Relaxed structures: WCr10

Biaxial strain was applied to WCr10 in the (010) plane. Positive strain is tensile. The atoms and the rest of the lattice relaxed, so that the only stress is the imposed one.

WCr10 (C2/m), -0.5% biaxial strain in the (010) plane, relaxed in r2SCAN:
{"group": "C2/m", "cell": {"a": 9.006, "b": 2.879, "c": 10.296, "beta": 105.2}, "sites": [["Cr", "4i", 0.0465, 0.5, 0.8098], ["Cr", "4i", 0.091, 0, 0.6333], ["Cr", "4i", 0.1364, 0.5, 0.4553], ["Cr", "4i", 0.1824, 0, 0.2778], ["Cr", "4i", 0.2322, 0.5, 0.0969], ["W", "2a", 0, 0, 0]]}

WCr10 (C2/m), -0.5% biaxial strain in the (010) plane, relaxed in PBEsol:
{"group": "C2/m", "cell": {"a": 8.96, "b": 2.865, "c": 10.238, "beta": 105.15}, "sites": [["Cr", "4i", 0.0464, 0.5, 0.8096], ["Cr", "4i", 0.0909, 0, 0.6331], ["Cr", "4i", 0.1364, 0.5, 0.4553], ["Cr", "4i", 0.1825, 0, 0.278], ["Cr", "4i", 0.2321, 0.5, 0.0972], ["W", "2a", 0, 0, 0]]}

WCr10 (C2/m), -0.5% biaxial strain in the (010) plane, relaxed in HSE06:
{"group": "C2/m", "cell": {"a": 8.961, "b": 2.865, "c": 10.232, "beta": 105.23}, "sites": [["Cr", "4i", 0.0469, 0.5, 0.8093], ["Cr", "4i", 0.0912, 0, 0.6333], ["Cr", "4i", 0.1365, 0.5, 0.4551], ["Cr", "4i", 0.1823, 0, 0.2777], ["Cr", "4i", 0.233, 0.5, 0.0972], ["W", "2a", 0, 0, 0]]}

WCr10 (C2/m), +0.5% biaxial strain in the (010) plane, relaxed in r2SCAN:
{"group": "C2/m", "cell": {"a": 9.097, "b": 2.863, "c": 10.399, "beta": 105.2}, "sites": [["Cr", "4i", 0.0463, 0.5, 0.8098], ["Cr", "4i", 0.0908, 0, 0.6332], ["Cr", "4i", 0.1365, 0.5, 0.4553], ["Cr", "4i", 0.1826, 0, 0.2777], ["Cr", "4i", 0.2324, 0.5, 0.097], ["W", "2a", 0, 0, 0]]}

WCr10 (C2/m), +0.5% biaxial strain in the (010) plane, relaxed in PBEsol:
{"group": "C2/m", "cell": {"a": 9.05, "b": 2.848, "c": 10.341, "beta": 105.15}, "sites": [["Cr", "4i", 0.0462, 0.5, 0.8095], ["Cr", "4i", 0.0907, 0, 0.6331], ["Cr", "4i", 0.1365, 0.5, 0.4553], ["Cr", "4i", 0.1827, 0, 0.2779], ["Cr", "4i", 0.2324, 0.5, 0.0974], ["W", "2a", 0, 0, 0]]}

WCr10 (C2/m), +0.5% biaxial strain in the (010) plane, relaxed in HSE06:
{"group": "C2/m", "cell": {"a": 9.051, "b": 2.849, "c": 10.335, "beta": 105.23}, "sites": [["Cr", "4i", 0.0468, 0.5, 0.8093], ["Cr", "4i", 0.091, 0, 0.6333], ["Cr", "4i", 0.1365, 0.5, 0.455], ["Cr", "4i", 0.1825, 0, 0.2777], ["Cr", "4i", 0.2331, 0.5, 0.0973], ["W", "2a", 0, 0, 0]]}

WCr10 (C2/m), +1% biaxial strain in the (010) plane, relaxed in r2SCAN:
{"group": "C2/m", "cell": {"a": 9.142, "b": 2.856, "c": 10.451, "beta": 105.2}, "sites": [["Cr", "4i", 0.0463, 0.5, 0.8097], ["Cr", "4i", 0.0907, 0, 0.6332], ["Cr", "4i", 0.1366, 0.5, 0.4552], ["Cr", "4i", 0.1827, 0, 0.2776], ["Cr", "4i", 0.2325, 0.5, 0.0971], ["W", "2a", 0, 0, 0]]}

WCr10 (C2/m), +1% biaxial strain in the (010) plane, relaxed in PBEsol:
{"group": "C2/m", "cell": {"a": 9.095, "b": 2.84, "c": 10.392, "beta": 105.15}, "sites": [["Cr", "4i", 0.0461, 0.5, 0.8094], ["Cr", "4i", 0.0906, 0, 0.633], ["Cr", "4i", 0.1366, 0.5, 0.4553], ["Cr", "4i", 0.1828, 0, 0.2779], ["Cr", "4i", 0.2325, 0.5, 0.0975], ["W", "2a", 0, 0, 0]]}

WCr10 (C2/m), +1% biaxial strain in the (010) plane, relaxed in HSE06:
{"group": "C2/m", "cell": {"a": 9.096, "b": 2.841, "c": 10.386, "beta": 105.23}, "sites": [["Cr", "4i", 0.0468, 0.5, 0.8093], ["Cr", "4i", 0.0909, 0, 0.6333], ["Cr", "4i", 0.1365, 0.5, 0.455], ["Cr", "4i", 0.1826, 0, 0.2777], ["Cr", "4i", 0.2332, 0.5, 0.0974], ["W", "2a", 0, 0, 0]]}

WCr10 (C2/m), +1% biaxial strain in the (010) plane, other dimensions held, relaxed in r2SCAN:
{"group": "C2/m", "cell": {"a": 9.142, "b": 2.871, "c": 10.451, "beta": 105.2}, "sites": [["Cr", "4i", 0.0464, 0.5, 0.8098], ["Cr", "4i", 0.0908, 0, 0.6333], ["Cr", "4i", 0.1365, 0.5, 0.4552], ["Cr", "4i", 0.1826, 0, 0.2776], ["Cr", "4i", 0.2323, 0.5, 0.097], ["W", "2a", 0, 0, 0]]}

WCr10 (C2/m), +1% biaxial strain in the (010) plane, other dimensions held, relaxed in PBEsol:
{"group": "C2/m", "cell": {"a": 9.095, "b": 2.856, "c": 10.392, "beta": 105.15}, "sites": [["Cr", "4i", 0.0462, 0.5, 0.8096], ["Cr", "4i", 0.0907, 0, 0.6331], ["Cr", "4i", 0.1366, 0.5, 0.4553], ["Cr", "4i", 0.1827, 0, 0.2779], ["Cr", "4i", 0.2323, 0.5, 0.0973], ["W", "2a", 0, 0, 0]]}

WCr10 (C2/m), +1% biaxial strain in the (010) plane, other dimensions held, relaxed in HSE06:
{"group": "C2/m", "cell": {"a": 9.096, "b": 2.857, "c": 10.386, "beta": 105.23}, "sites": [["Cr", "4i", 0.0469, 0.5, 0.8094], ["Cr", "4i", 0.091, 0, 0.6334], ["Cr", "4i", 0.1365, 0.5, 0.455], ["Cr", "4i", 0.1825, 0, 0.2776], ["Cr", "4i", 0.2331, 0.5, 0.0973], ["W", "2a", 0, 0, 0]]}
